Relaxed surfaces of LiNi3O4 (Pm-3m)

Miller indices refer to the conventional cell with roughly a = 4.1 Å. A slab's termination, or an adsorbate's site, needn't be the most stable one. Unless it was free, the lattice is the bulk crystal's, which may come from another functional.

A (100) slab (4 Li, 12 Ni and 16 O atoms, net moment 0.8 μB), relaxed in r2SCAN with the first 16 atoms held:
32
Lattice="4.0398 0 0 0 4.0398 0 0 0 28.5853" pbc="T T F"
O 0 0 11.178
Ni 2.02 0 11.178
Ni 0 2.02 11.178
O 2.02 2.02 11.185
Li 0 0 13.252
O 2.02 0 13.254
O 0 2.02 13.254
Ni 2.02 2.02 13.26
O 0 0 15.325
Ni 2.02 0 15.325
Ni 0 2.02 15.325
O 2.02 2.02 15.333
Li 0 0 17.399
O 2.02 0 17.401
O 0 2.02 17.401
Ni 2.02 2.02 17.408
O 0 0 6.871
O 2.02 2.02 7.027
Ni 2.02 0 7.068
Ni 0 2.02 7.068
Li 0 0 9.132
O 2.02 0 9.088
O 0 2.02 9.088
Ni 2.02 2.02 9.104
O 0 0 19.414
Ni 2.02 0 19.43
Ni 0 2.02 19.43
O 2.02 2.02 19.458
Li 0 0 21.433
O 2.02 0 21.386
O 0 2.02 21.386
Ni 2.02 2.02 21.504

A (100) slab (4 Li, 12 Ni and 16 O atoms, net moment 0.7 μB), relaxed in r2SCAN with the first 16 atoms held:
32
Lattice="4.0398 0 0 0 4.0398 0 0 0 28.5834" pbc="T T F"
Li 0 0 11.178
O 2.02 0 11.18
O 0 2.02 11.18
Ni 2.02 2.02 11.186
O 0 0 13.251
Ni 2.02 0 13.251
Ni 0 2.02 13.251
O 2.02 2.02 13.258
Li 0 0 15.325
O 2.02 0 15.327
O 0 2.02 15.327
Ni 2.02 2.02 15.333
O 0 0 17.398
Ni 2.02 0 17.398
Ni 0 2.02 17.398
O 2.02 2.02 17.406
Li 0 0 7.136
Ni 2.02 2.02 7.091
O 2.02 0 7.185
O 0 2.02 7.185
Ni 2.02 0 9.144
Ni 0 2.02 9.144
O 2.02 2.02 9.146
O 0 0 9.159
Li 0 0 19.44
O 2.02 0 19.484
O 0 2.02 19.484
Ni 2.02 2.02 19.5
Ni 2.02 0 21.505
Ni 0 2.02 21.505
O 2.02 2.02 21.566
O 0 0 21.699
